Relaxed structures from a DFT study of N on O's site in amorphous Ga-Zn oxide (Ga:Zn = 1:5)

They can include metastable forms and reference structures, such as a clean host or a free molecule. Learned potentials proposed many of the starting structures, and made any amorphous part.

A periodic cell (Ga12NO77Zn60, charge +1), relaxed in r2SCAN:
150
Lattice="12.4148 0 0 0 12.4148 0 0 0 12.4148" pbc="T T T"
O 12.151 0.917 0.013
Ga 0.393 11.624 0.137
Zn 11.04 8.327 0.251
Zn 9.062 6.045 0.733
O 1.601 4.792 0.947
Zn 10.525 1.481 0.967
O 9.271 7.949 1.028
O 4.561 5.334 1.207
O 10.926 5.104 1.283
O 0.156 7.929 1.268
Zn 7.578 9.454 1.251
Zn 5.549 0.337 1.428
O 5.946 8.256 1.394
O 3.686 0.604 1.571
O 9.735 12.171 1.565
Zn 6.813 3.373 1.676
O 7.574 5.208 1.676
Zn 0.429 6.153 1.706
O 6.384 11.047 1.887
O 0.79 11.245 1.922
O 6.967 1.495 1.98
Zn 5.994 6.417 2.025
Ga 3.007 5.034 2.147
Zn 0.495 9.354 2.458
Zn 7.922 12.114 2.587
O 11.319 2.159 2.672
Zn 2.776 11.746 2.68
Ga 11.16 4.034 2.828
Zn 9.391 8.238 2.945
Zn 5.315 9.708 2.856
Zn 0.228 0.653 2.986
O 2.405 6.56 2.958
O 8.548 10.107 3.132
Zn 10.321 11.06 3.206
O 3.618 3.726 3.326
O 3.513 10.139 3.312
O 11.006 9.248 3.435
O 0.204 4.9 3.515
Zn 8.239 4.933 3.548
O 1.947 0.728 3.774
O 6.723 3.692 3.798
O 5.28 6.097 3.915
Zn 6.711 1.726 4.012
O 8.47 6.839 3.968
Ga 3.112 2.077 4.124
O 9.804 3.945 4.055
O 8.353 0.714 4.283
Zn 10.143 1.53 4.268
Zn 0.876 6.67 4.329
O 0.987 8.68 4.279
O 11.382 12.258 4.281
Ga 5.095 4.252 4.433
Zn 3.56 6.849 4.485
O 6.179 9.009 4.521
O 4.843 1.632 4.585
Zn 6.678 7.157 4.818
Zn 2.573 9.625 4.868
Zn 7.878 9.906 4.95
Ga 11.721 8.86 5.087
Zn 0.851 4.158 5.189
O 11.516 7.059 5.414
O 2.178 2.843 5.552
Zn 9.536 6.969 5.593
O 2.129 5.79 5.671
Zn 0.112 11.707 5.792
O 3.568 8.209 5.887
Zn 10.335 3.92 5.978
Zn 5.091 9.368 6.081
O 10.04 2.044 6.222
O 4.767 4.228 6.222
O 8.933 8.694 6.249
Zn 8.42 0.671 6.348
Zn 4.998 1.065 6.413
O 1.726 10.586 6.37
O 11.543 10.022 6.493
O 7.928 11.125 6.452
O 5.043 11.348 6.466
O 12.123 4.212 6.747
O 6.824 6.563 6.654
Zn 2.928 4.314 6.822
O 9.66 5.503 6.846
O 0.237 0.673 7.093
O 6.774 1.432 7.06
Zn 2.537 7.083 7.144
Zn 1.735 1.798 7.154
Zn 11.8 6.133 7.157
Zn 9.705 10.311 7.239
Zn 3.211 11.37 7.234
O 3.388 0.891 7.504
Zn 5.378 5.58 7.49
Ga 11.035 1.268 7.615
Zn 8.046 5.278 7.626
Zn 7.633 8.115 7.597
Ga 6.496 11.174 7.618
Zn 0.699 9.475 7.65
O 0.783 7.48 7.847
O 6.082 9.274 7.822
O 9.807 12.343 7.783
O 3.707 6.031 8.292
O 1.94 3.439 8.357
Zn 6.675 2.597 8.541
O 6.71 4.614 8.744
Zn 0.009 3.94 8.8
O 11.595 5.754 9.139
O 3.696 10.9 9.11
O 11.343 2.202 9.225
O 9.589 9.93 9.244
O 8.268 7.292 9.287
O 6.934 11.688 9.313
Zn 3.787 0.426 9.399
Zn 3.458 3.226 9.43
Zn 4.961 9.417 9.411
Zn 8.845 11.842 9.378
O 4.907 2.041 9.573
O 0.652 9.347 9.606
Ga 0.315 7.272 9.732
Zn 9.952 6.43 9.961
O 7.839 2.265 10.131
Zn 3.526 6.756 10.051
Zn 7.069 6.032 10.191
Zn 11.247 9.738 10.183
Zn 8.216 9.037 10.313
O 1.897 0.466 10.42
Zn 9.76 1.885 10.374
Zn 2.355 10.034 10.352
Zn 0.323 1.653 10.727
O 1.662 6.405 10.664
O 3.681 8.578 10.717
O 11.174 7.775 10.775
O 6.335 9.184 10.788
O 9.799 0.059 10.895
O 0.338 3.681 10.989
Zn 6.148 1.701 11.067
O 3.397 4.153 11.115
O 5.377 6.284 11.063
Zn 6.546 11.089 11.2
O 8.757 5.491 11.258
N 1.923 11.673 11.382
Zn 8.125 3.688 11.465
Ga 1.718 4.788 11.536
O 5.381 0.08 11.768
Ga 4.933 4.714 11.958
Zn 5.204 8.136 12.005
O 8.286 10.306 12.026
O 6.241 3.424 12.147
Zn 11.279 4.044 12.133
O 11.372 10.396 12.125
O 9.808 2.823 12.16
Ga 9.752 11.36 12.307
Zn 3.446 12.347 12.277

A periodic cell (Ga12NO77Zn60, charge +1), relaxed in HSE06:
150
Lattice="12.4148 0 0 0 12.4148 0 0 0 12.4148" pbc="T T T"
O 12.145 0.908 0.011
Ga 0.398 11.623 0.136
Zn 11.056 8.32 0.248
Zn 9.06 6.041 0.724
O 1.617 4.788 0.945
Zn 10.526 1.475 0.97
O 9.29 7.937 1.024
O 4.567 5.323 1.215
O 10.935 5.09 1.28
O 0.169 7.919 1.263
Zn 7.567 9.475 1.26
Zn 5.552 0.335 1.43
O 5.944 8.264 1.396
O 3.689 0.595 1.567
O 9.732 12.166 1.558
Zn 6.785 3.382 1.685
O 7.576 5.21 1.676
Zn 0.434 6.14 1.704
O 6.386 11.053 1.909
O 0.792 11.24 1.912
O 6.957 1.504 1.991
Zn 5.994 6.423 2.021
Ga 3.012 5.033 2.149
Zn 0.51 9.343 2.45
Zn 7.924 12.127 2.589
O 11.313 2.163 2.673
Zn 2.773 11.755 2.683
Ga 11.161 4.034 2.827
Zn 9.395 8.239 2.935
Zn 5.308 9.714 2.867
Zn 0.23 0.657 2.987
O 2.405 6.55 2.959
O 8.555 10.103 3.134
Zn 10.329 11.054 3.194
O 3.626 3.731 3.329
O 3.507 10.148 3.321
O 11.012 9.246 3.429
O 0.197 4.907 3.513
Zn 8.244 4.936 3.541
O 1.95 0.751 3.757
O 6.717 3.705 3.799
O 5.281 6.108 3.914
Zn 6.711 1.742 4.016
O 8.474 6.842 3.971
Ga 3.121 2.083 4.122
O 9.811 3.959 4.052
O 8.351 0.716 4.287
Zn 10.148 1.515 4.277
Zn 0.876 6.67 4.336
O 0.983 8.676 4.276
O 11.388 12.254 4.275
Ga 5.096 4.269 4.43
Zn 3.559 6.85 4.484
O 6.18 9.012 4.529
O 4.839 1.617 4.582
Zn 6.687 7.162 4.815
Zn 2.563 9.621 4.871
Zn 7.88 9.904 4.951
Ga 11.722 8.86 5.076
Zn 0.849 4.161 5.183
O 11.514 7.068 5.418
O 2.176 2.846 5.54
Zn 9.538 6.966 5.597
O 2.125 5.791 5.67
Zn 0.103 11.707 5.807
O 3.563 8.212 5.884
Zn 10.334 3.922 5.976
Zn 5.096 9.352 6.09
O 10.046 2.046 6.224
O 4.761 4.241 6.211
O 8.929 8.689 6.252
Zn 8.414 0.671 6.355
Zn 5.005 1.041 6.405
O 1.724 10.584 6.375
O 11.542 10.015 6.481
O 7.93 11.12 6.458
O 5.047 11.335 6.481
O 12.123 4.215 6.74
O 6.814 6.567 6.654
Zn 2.923 4.308 6.802
O 9.653 5.498 6.846
O 6.774 1.457 7.043
O 0.231 0.686 7.089
Zn 1.741 1.798 7.142
Zn 2.54 7.076 7.144
Zn 11.803 6.132 7.157
Zn 9.707 10.303 7.239
Zn 3.212 11.364 7.239
O 3.386 0.883 7.494
Zn 5.371 5.574 7.493
Ga 11.033 1.273 7.616
Zn 8.027 5.282 7.601
Zn 7.632 8.108 7.6
Zn 0.691 9.469 7.645
Ga 6.502 11.147 7.619
O 6.079 9.265 7.832
O 9.811 12.347 7.779
O 0.787 7.478 7.851
O 1.949 3.438 8.348
O 3.712 6.047 8.301
Zn 6.669 2.59 8.547
O 6.708 4.615 8.738
Zn 0.009 3.938 8.793
O 11.597 5.754 9.139
O 3.689 10.899 9.115
O 11.34 2.201 9.225
O 9.59 9.924 9.244
O 8.264 7.296 9.296
O 6.942 11.681 9.302
Zn 3.772 0.427 9.385
Zn 3.459 3.248 9.437
Zn 4.955 9.425 9.425
Zn 8.856 11.828 9.37
O 4.892 2.041 9.574
O 0.65 9.343 9.6
Ga 0.315 7.267 9.728
Zn 9.951 6.436 9.959
O 7.834 2.267 10.132
Zn 3.52 6.754 10.066
Zn 7.072 6.022 10.187
Zn 11.25 9.731 10.189
Zn 8.209 9.039 10.32
O 1.892 0.452 10.436
Zn 9.755 1.877 10.378
Zn 2.346 10.034 10.357
Zn 0.322 1.651 10.732
O 1.654 6.4 10.667
O 3.676 8.577 10.725
O 11.181 7.771 10.77
O 6.328 9.202 10.797
O 9.782 0.055 10.899
O 0.35 3.676 10.995
Zn 6.131 1.718 11.067
O 3.403 4.172 11.117
O 5.385 6.286 11.074
Zn 6.559 11.105 11.191
O 8.759 5.48 11.251
N 1.921 11.689 11.377
Zn 8.127 3.678 11.471
Ga 1.72 4.787 11.539
O 5.389 0.086 11.772
Ga 4.936 4.723 11.964
Zn 5.202 8.145 12.005
O 8.289 10.306 12.032
Zn 11.281 4.031 12.132
O 11.373 10.4 12.122
O 9.811 2.816 12.158
O 6.239 3.434 12.15
Ga 9.754 11.356 12.305
Zn 3.456 12.344 12.275

A periodic cell (Ga12NO77Zn60, net moment 1 μB), relaxed in r2SCAN:
150
Lattice="12.4148 0 0 0 12.4148 0 0 0 12.4148" pbc="T T T"
Ga 0.355 11.456 0.24
Zn 11.02 8.289 0.264
Zn 9.061 6.016 0.753
Zn 10.642 1.426 0.929
O 1.618 4.771 0.967
O 9.25 7.919 1.035
O 4.593 5.25 1.226
Zn 5.412 0.28 1.297
O 10.929 5.1 1.316
O 0.114 7.905 1.326
Zn 7.537 9.452 1.259
O 5.931 8.225 1.389
O 3.564 0.653 1.466
O 9.725 12.18 1.569
Zn 6.775 3.326 1.678
O 7.574 5.164 1.678
Zn 0.462 6.137 1.752
O 6.323 11.043 1.856
O 6.831 1.44 1.972
Zn 6.002 6.387 2.019
O 0.642 11.232 2.074
Ga 3.028 4.999 2.162
Zn 0.442 9.326 2.52
Zn 7.861 12.137 2.531
Zn 2.756 11.762 2.591
O 11.354 2.133 2.658
Ga 11.184 4.005 2.833
Zn 5.276 9.702 2.838
Zn 9.376 8.236 2.943
O 2.406 6.533 2.954
Zn 0.219 0.62 3.076
O 8.517 10.107 3.098
Zn 10.293 11.075 3.221
O 3.479 10.162 3.283
O 3.61 3.702 3.361
O 0.214 4.875 3.547
Zn 8.24 4.892 3.546
O 10.961 9.252 3.5
O 1.959 0.69 3.807
O 6.715 3.66 3.797
O 5.279 6.079 3.913
Zn 6.667 1.683 4.011
O 9.808 3.891 4.044
O 8.466 6.81 3.955
Ga 3.106 2.048 4.171
O 8.339 0.705 4.253
Zn 10.115 1.541 4.254
O 0.976 8.663 4.322
O 11.33 12.26 4.349
Ga 5.096 4.233 4.45
Zn 0.877 6.654 4.362
Zn 3.559 6.829 4.487
O 6.174 9.006 4.5
O 4.83 1.59 4.618
Zn 6.676 7.151 4.804
Zn 2.562 9.66 4.854
Zn 7.878 9.905 4.93
Ga 11.71 8.854 5.133
Zn 0.912 4.141 5.218
O 11.512 7.047 5.423
O 2.212 2.821 5.611
Zn 9.531 6.96 5.577
O 2.15 5.782 5.678
Zn 0.113 11.71 5.825
O 3.561 8.226 5.851
Zn 10.367 3.902 5.967
Zn 5.088 9.365 6.065
O 10.057 2.033 6.227
O 4.783 4.216 6.234
O 8.941 8.693 6.236
Zn 8.434 0.674 6.337
O 1.738 10.587 6.388
O 7.937 11.122 6.435
Zn 5.003 1.068 6.463
O 11.55 10.02 6.535
O 5.029 11.323 6.5
O 6.855 6.551 6.635
O 12.138 4.209 6.739
O 9.679 5.49 6.817
Zn 2.968 4.329 6.931
O 6.805 1.475 7.007
O 0.268 0.67 7.125
Zn 2.543 7.115 7.128
Zn 1.776 1.799 7.239
Zn 11.814 6.122 7.156
Zn 9.705 10.318 7.25
Zn 3.2 11.357 7.317
Zn 5.414 5.563 7.492
O 3.421 0.859 7.567
Ga 11.057 1.269 7.628
Zn 8.077 5.252 7.598
Zn 7.657 8.09 7.598
Ga 6.509 11.135 7.605
Zn 0.723 9.491 7.682
O 0.79 7.489 7.842
O 6.094 9.241 7.805
O 9.815 12.347 7.793
O 3.73 6.056 8.228
O 1.948 3.461 8.389
Zn 6.693 2.612 8.521
O 6.759 4.63 8.735
Zn 0.034 3.927 8.803
O 11.609 5.753 9.125
O 11.4 2.198 9.229
O 3.652 10.861 9.198
O 8.3 7.296 9.3
O 9.585 9.94 9.253
O 6.925 11.681 9.29
Zn 4.941 9.356 9.376
Zn 8.831 11.865 9.384
Zn 3.979 0.384 9.46
O 5.026 2.09 9.52
O 0.652 9.344 9.627
Zn 3.295 2.935 9.672
Ga 0.315 7.281 9.726
Zn 9.974 6.419 9.958
O 7.924 2.26 10.095
Zn 3.545 6.563 10.055
Zn 7.142 5.994 10.194
Zn 11.239 9.726 10.203
Zn 8.204 9.05 10.314
Zn 9.851 1.868 10.378
Zn 2.404 9.84 10.505
O 2.434 1.326 10.552
O 3.738 8.41 10.65
O 1.636 6.442 10.693
Zn 0.552 1.714 10.814
O 11.174 7.764 10.783
O 6.323 9.188 10.762
O 9.768 0.046 10.921
Zn 6.22 1.675 11.017
O 0.328 3.728 11.026
O 3.425 4.357 11.03
O 5.49 6.252 11.101
Zn 6.479 11.083 11.19
O 8.83 5.443 11.27
Zn 8.172 3.64 11.467
Ga 1.713 4.827 11.556
O 5.338 0.104 11.676
N 2.005 11.119 11.847
Ga 4.983 4.688 11.953
Zn 5.238 8.089 11.975
O 8.236 10.298 12.036
Zn 3.115 0.298 12.081
O 6.28 3.392 12.132
Zn 11.253 4.082 12.137
O 9.858 2.783 12.18
O 11.286 10.329 12.17
Ga 9.701 11.343 12.324
O 12.235 0.789 12.361

A periodic cell (Ga12NO77Zn60, net moment 1 μB), relaxed in HSE06:
150
Lattice="12.4148 0 0 0 12.4148 0 0 0 12.4148" pbc="T T T"
Ga 0.35 11.454 0.247
Zn 11.039 8.283 0.263
Zn 9.061 6.01 0.743
Zn 10.639 1.421 0.932
O 1.635 4.771 0.961
O 9.273 7.905 1.031
O 4.599 5.241 1.23
Zn 5.42 0.286 1.304
O 10.939 5.087 1.312
O 0.133 7.896 1.319
Zn 7.522 9.477 1.271
O 5.928 8.235 1.39
O 3.571 0.645 1.468
O 9.723 12.173 1.562
Zn 6.749 3.34 1.683
O 7.576 5.169 1.678
Zn 0.468 6.125 1.749
O 6.326 11.054 1.884
O 6.831 1.454 1.98
Zn 6.001 6.394 2.014
O 0.637 11.227 2.072
Ga 3.034 4.999 2.161
Zn 0.456 9.313 2.517
Zn 7.866 12.154 2.534
Zn 2.754 11.772 2.6
O 11.35 2.136 2.658
Ga 11.186 4.004 2.831
Zn 9.378 8.235 2.932
Zn 5.267 9.712 2.851
O 2.407 6.524 2.955
Zn 0.22 0.622 3.079
O 8.525 10.1 3.1
Zn 10.303 11.066 3.208
O 3.47 10.168 3.292
O 3.618 3.707 3.362
O 0.209 4.88 3.543
Zn 8.245 4.894 3.539
O 10.967 9.246 3.493
O 1.961 0.715 3.792
O 6.708 3.675 3.797
O 5.279 6.09 3.912
Zn 6.666 1.7 4.01
O 9.815 3.902 4.038
O 8.468 6.812 3.959
Ga 3.115 2.056 4.172
O 8.335 0.71 4.256
Zn 10.118 1.529 4.261
O 0.972 8.658 4.323
O 11.333 12.255 4.343
Ga 5.096 4.252 4.445
Zn 0.876 6.653 4.369
Zn 3.556 6.832 4.486
O 6.174 9.009 4.509
O 4.827 1.577 4.614
Zn 6.682 7.155 4.802
Zn 2.551 9.656 4.861
Zn 7.879 9.902 4.931
Ga 11.707 8.851 5.122
Zn 0.913 4.143 5.213
O 11.509 7.054 5.426
O 2.213 2.826 5.602
Zn 9.532 6.958 5.58
O 2.147 5.783 5.677
O 3.558 8.229 5.85
Zn 0.1 11.71 5.841
Zn 10.366 3.904 5.962
Zn 5.095 9.352 6.076
O 10.059 2.035 6.226
O 4.778 4.226 6.222
O 8.937 8.688 6.239
Zn 8.428 0.674 6.341
O 1.734 10.587 6.396
O 7.939 11.117 6.441
Zn 5.008 1.046 6.454
O 11.546 10.013 6.522
O 5.032 11.312 6.513
O 6.843 6.556 6.636
O 12.137 4.212 6.73
O 9.673 5.484 6.816
Zn 2.966 4.325 6.921
O 6.803 1.482 7.001
O 0.259 0.682 7.122
Zn 2.546 7.107 7.125
Zn 1.779 1.8 7.228
Zn 11.816 6.119 7.154
Zn 9.706 10.311 7.25
Zn 3.201 11.353 7.321
Zn 5.409 5.551 7.497
O 3.417 0.854 7.557
Ga 11.051 1.276 7.627
Zn 8.06 5.258 7.574
Zn 7.654 8.086 7.6
Ga 6.515 11.119 7.607
Zn 0.71 9.482 7.675
O 0.794 7.486 7.843
O 6.093 9.238 7.815
O 9.818 12.35 7.788
O 3.732 6.064 8.231
O 1.951 3.458 8.385
Zn 6.691 2.602 8.528
O 6.761 4.628 8.729
Zn 0.03 3.921 8.794
O 11.609 5.753 9.124
O 11.384 2.206 9.22
O 3.647 10.863 9.201
O 8.296 7.299 9.306
O 9.584 9.934 9.254
O 6.934 11.672 9.282
Zn 3.959 0.393 9.445
Zn 4.938 9.37 9.391
Zn 8.843 11.853 9.377
O 5.019 2.091 9.517
O 0.645 9.338 9.618
Zn 3.289 2.94 9.683
Ga 0.314 7.275 9.72
Zn 9.974 6.425 9.958
O 7.921 2.258 10.098
Zn 3.54 6.564 10.058
Zn 7.145 5.984 10.189
Zn 11.239 9.719 10.209
Zn 8.197 9.05 10.321
Zn 9.848 1.859 10.381
Zn 2.393 9.831 10.496
O 2.444 1.325 10.56
O 1.628 6.437 10.691
O 3.734 8.407 10.653
Zn 0.57 1.717 10.839
O 11.181 7.76 10.779
O 6.317 9.204 10.771
O 9.76 0.04 10.924
Zn 6.204 1.692 11.018
O 0.34 3.724 11.035
O 3.429 4.367 11.033
O 5.498 6.253 11.109
Zn 6.49 11.099 11.181
O 8.833 5.432 11.263
Zn 8.175 3.629 11.47
Ga 1.716 4.829 11.555
O 5.351 0.111 11.689
N 1.996 11.119 11.847
Ga 4.984 4.697 11.954
Zn 5.235 8.095 11.972
O 8.237 10.298 12.043
Zn 3.135 0.293 12.085
O 6.278 3.404 12.133
Zn 11.254 4.07 12.135
O 9.862 2.776 12.178
O 11.285 10.332 12.169
Ga 9.701 11.337 12.321
O 12.232 0.78 12.363

A periodic cell (Ga12NO77Zn60, charge -1), relaxed in r2SCAN:
150
Lattice="12.4148 0 0 0 12.4148 0 0 0 12.4148" pbc="T T T"
N 2.148 11.093 0.056
Zn 11.019 8.318 0.237
Ga 0.346 11.433 0.304
Zn 9.076 6.012 0.751
Zn 10.648 1.423 0.934
O 1.607 4.757 0.955
O 9.273 7.907 1.043
Zn 5.468 0.307 1.24
O 4.577 5.282 1.2
O 10.928 5.068 1.312
O 0.078 7.874 1.332
Zn 7.561 9.473 1.281
O 5.962 8.227 1.409
O 3.679 0.853 1.458
O 9.687 12.202 1.53
Zn 6.807 3.326 1.662
O 7.582 5.17 1.68
Zn 0.434 6.106 1.748
O 6.332 11.059 1.859
O 6.897 1.451 1.955
Zn 5.998 6.38 2.021
Ga 3.023 4.988 2.142
O 0.027 11.171 2.15
Zn 2.804 11.617 2.118
Zn 0.384 9.277 2.547
Zn 7.902 12.121 2.545
O 11.339 2.107 2.687
Ga 11.166 3.978 2.84
Zn 5.275 9.718 2.833
O 2.387 6.51 2.953
Zn 9.374 8.219 2.953
O 8.564 10.119 3.057
Zn 10.488 11.04 3.071
Zn 0.207 0.561 3.153
O 3.467 10.178 3.212
O 3.594 3.668 3.315
O 0.196 4.864 3.542
O 2.024 0.519 3.562
Zn 8.219 4.892 3.561
O 10.922 9.174 3.612
O 6.699 3.66 3.792
O 5.261 6.054 3.91
Zn 6.664 1.676 3.978
Ga 3.108 1.92 3.982
O 8.458 6.803 3.979
O 9.796 3.909 4.054
O 8.32 0.706 4.274
Zn 10.11 1.498 4.286
O 0.99 8.665 4.342
Ga 5.056 4.181 4.434
Zn 0.874 6.637 4.367
O 11.296 12.254 4.445
Zn 3.554 6.846 4.46
O 6.188 9.018 4.498
O 4.828 1.621 4.597
Zn 6.655 7.149 4.793
Zn 2.563 9.744 4.81
Zn 7.92 9.912 4.888
Zn 0.92 4.076 5.177
Ga 11.743 8.834 5.206
O 2.177 2.688 5.458
O 11.541 7.022 5.468
Zn 9.548 6.959 5.588
O 2.147 5.76 5.683
O 3.538 8.247 5.803
Zn 0.087 11.676 5.883
Zn 10.372 3.918 5.966
Zn 5.074 9.362 6.052
O 10.044 2.055 6.245
O 4.751 4.217 6.227
O 8.932 8.685 6.242
Zn 8.412 0.665 6.338
Zn 4.983 1.065 6.437
O 1.764 10.598 6.415
O 7.919 11.103 6.425
O 4.996 11.316 6.514
O 6.827 6.554 6.626
O 11.584 9.984 6.621
O 12.158 4.2 6.718
O 9.679 5.491 6.838
Zn 2.94 4.298 6.865
O 6.786 1.489 6.988
Zn 2.554 7.13 7.111
O 0.273 0.662 7.154
Zn 1.806 1.77 7.165
Zn 11.86 6.115 7.18
Zn 9.705 10.299 7.241
Zn 3.196 11.363 7.411
Zn 5.382 5.569 7.493
O 3.444 0.872 7.601
Ga 11.053 1.273 7.618
Zn 8.06 5.271 7.592
Zn 7.617 8.099 7.586
Ga 6.492 11.107 7.593
O 6.037 9.229 7.822
Zn 0.803 9.535 7.781
O 9.818 12.337 7.761
O 0.822 7.528 7.883
O 1.962 3.452 8.321
O 3.744 6.144 8.258
Zn 6.683 2.629 8.5
O 6.737 4.648 8.726
Zn 0.051 3.914 8.787
O 11.65 5.75 9.129
O 11.399 2.197 9.222
O 9.599 9.935 9.243
O 8.309 7.293 9.273
O 3.616 10.904 9.312
O 6.927 11.672 9.261
Zn 8.83 11.853 9.347
Zn 4.887 9.398 9.428
Zn 4.031 0.397 9.529
O 5.04 2.115 9.53
Zn 3.291 2.934 9.631
O 0.736 9.393 9.732
Ga 0.359 7.309 9.756
Zn 9.995 6.421 9.931
O 7.939 2.307 10.062
Zn 3.557 6.672 10.076
Zn 7.133 6.02 10.185
Zn 11.273 9.738 10.166
Zn 8.221 9.04 10.306
Zn 9.849 1.877 10.373
O 2.413 1.347 10.528
O 1.667 6.442 10.712
O 6.336 9.175 10.744
Zn 0.523 1.685 10.789
O 11.19 7.766 10.759
O 3.724 8.485 10.771
O 9.704 0.062 10.899
Zn 2.423 10.005 10.885
Zn 6.263 1.701 11.01
O 0.344 3.723 11.002
O 3.431 4.308 11.033
O 5.479 6.273 11.093
Zn 6.519 11.072 11.177
O 8.833 5.474 11.256
Zn 8.19 3.669 11.45
Ga 1.734 4.812 11.544
O 5.418 0.114 11.639
Ga 4.982 4.696 11.934
Zn 5.247 8.123 12.012
O 8.254 10.272 12.027
Zn 3.005 0.433 12.125
O 6.303 3.423 12.122
Zn 11.282 4.063 12.131
O 11.274 10.329 12.102
O 9.864 2.791 12.172
O 12.197 0.766 12.323
Ga 9.705 11.35 12.296

A periodic cell (Ga12NO77Zn60, charge -1), relaxed in HSE06:
150
Lattice="12.4148 0 0 0 12.4148 0 0 0 12.4148" pbc="T T T"
N 2.136 11.085 0.054
Zn 11.036 8.309 0.236
Ga 0.343 11.433 0.307
Zn 9.075 6.006 0.739
Zn 10.644 1.416 0.936
O 1.624 4.756 0.95
O 9.293 7.892 1.037
Zn 5.476 0.317 1.243
O 4.585 5.267 1.207
O 10.937 5.055 1.308
O 0.093 7.865 1.329
Zn 7.545 9.499 1.292
O 5.958 8.238 1.41
O 3.682 0.849 1.457
O 9.685 12.194 1.524
Zn 6.782 3.339 1.665
O 7.584 5.175 1.679
Zn 0.439 6.095 1.744
O 6.332 11.072 1.885
O 6.897 1.465 1.962
Zn 5.998 6.389 2.013
Ga 3.028 4.986 2.142
O 0.031 11.167 2.147
Zn 2.802 11.63 2.129
Zn 0.393 9.269 2.541
Zn 7.906 12.136 2.547
O 11.331 2.112 2.686
Ga 11.165 3.978 2.837
Zn 5.265 9.731 2.846
Zn 9.375 8.218 2.94
O 2.388 6.499 2.954
Zn 0.203 0.56 3.147
O 8.568 10.112 3.06
Zn 10.495 11.032 3.068
O 3.457 10.186 3.222
O 3.602 3.675 3.32
O 0.19 4.868 3.537
O 2.017 0.554 3.553
Zn 8.224 4.896 3.551
O 10.927 9.167 3.604
O 6.692 3.673 3.79
O 5.263 6.07 3.907
Zn 6.662 1.692 3.977
Ga 3.115 1.929 3.988
O 9.802 3.924 4.049
O 8.459 6.806 3.981
O 8.315 0.71 4.278
Zn 10.112 1.485 4.293
O 0.984 8.661 4.34
Ga 5.06 4.208 4.427
Zn 0.874 6.636 4.373
O 11.302 12.25 4.44
Zn 3.551 6.852 4.457
O 6.185 9.023 4.507
O 4.823 1.598 4.592
Zn 6.664 7.156 4.793
Zn 2.552 9.739 4.817
Zn 7.919 9.91 4.891
Zn 0.913 4.08 5.171
Ga 11.74 8.83 5.195
O 2.181 2.702 5.459
O 11.539 7.027 5.471
Zn 9.549 6.957 5.59
O 2.145 5.758 5.681
O 3.534 8.25 5.803
Zn 0.077 11.676 5.899
Zn 10.368 3.919 5.963
Zn 5.08 9.348 6.066
O 10.046 2.057 6.243
O 4.753 4.231 6.213
O 8.929 8.681 6.244
Zn 8.406 0.664 6.342
Zn 4.989 1.04 6.428
O 1.761 10.597 6.424
O 7.923 11.098 6.432
O 5.002 11.304 6.528
O 6.817 6.559 6.627
O 11.581 9.976 6.607
O 12.156 4.201 6.71
Zn 2.94 4.276 6.835
O 9.672 5.486 6.836
O 6.784 1.496 6.984
O 0.264 0.676 7.148
Zn 2.558 7.117 7.11
Zn 1.807 1.77 7.163
Zn 11.862 6.111 7.178
Zn 9.707 10.292 7.242
Zn 3.2 11.358 7.414
Zn 5.377 5.561 7.5
O 3.441 0.865 7.59
Ga 11.048 1.279 7.617
Zn 8.043 5.277 7.568
Zn 7.617 8.096 7.589
Ga 6.499 11.092 7.596
O 6.039 9.227 7.831
Zn 0.792 9.523 7.774
O 9.821 12.342 7.757
O 0.825 7.522 7.882
O 1.969 3.452 8.316
O 3.758 6.17 8.267
Zn 6.68 2.62 8.506
O 6.74 4.646 8.72
Zn 0.051 3.91 8.78
O 11.65 5.75 9.127
O 11.39 2.202 9.216
O 9.599 9.928 9.243
O 8.304 7.296 9.279
O 3.614 10.907 9.314
O 6.938 11.664 9.254
Zn 8.844 11.841 9.342
Zn 4.885 9.408 9.441
Zn 4.01 0.407 9.514
O 5.032 2.118 9.526
Zn 3.285 2.941 9.645
Ga 0.357 7.305 9.75
O 0.728 9.384 9.723
Zn 9.994 6.426 9.93
O 7.939 2.304 10.062
Zn 3.551 6.671 10.086
Zn 7.136 6.009 10.181
Zn 11.272 9.731 10.176
Zn 8.214 9.041 10.313
Zn 9.847 1.865 10.376
O 2.419 1.348 10.538
O 1.657 6.439 10.712
Zn 0.534 1.688 10.807
O 11.195 7.761 10.755
O 3.722 8.482 10.775
O 6.331 9.192 10.752
O 9.702 0.052 10.901
Zn 2.415 9.994 10.886
Zn 6.248 1.715 11.008
O 0.354 3.721 11.009
O 3.435 4.327 11.035
O 5.49 6.274 11.106
O 8.837 5.461 11.247
Zn 6.531 11.088 11.169
Zn 8.194 3.657 11.45
Ga 1.736 4.815 11.544
O 5.434 0.122 11.65
Ga 4.985 4.704 11.936
Zn 5.248 8.13 12.009
O 8.255 10.272 12.034
Zn 3.009 0.413 12.131
O 6.302 3.433 12.121
Zn 11.282 4.051 12.127
O 11.274 10.329 12.104
O 9.867 2.784 12.169
O 12.194 0.761 12.325
Ga 9.706 11.344 12.295
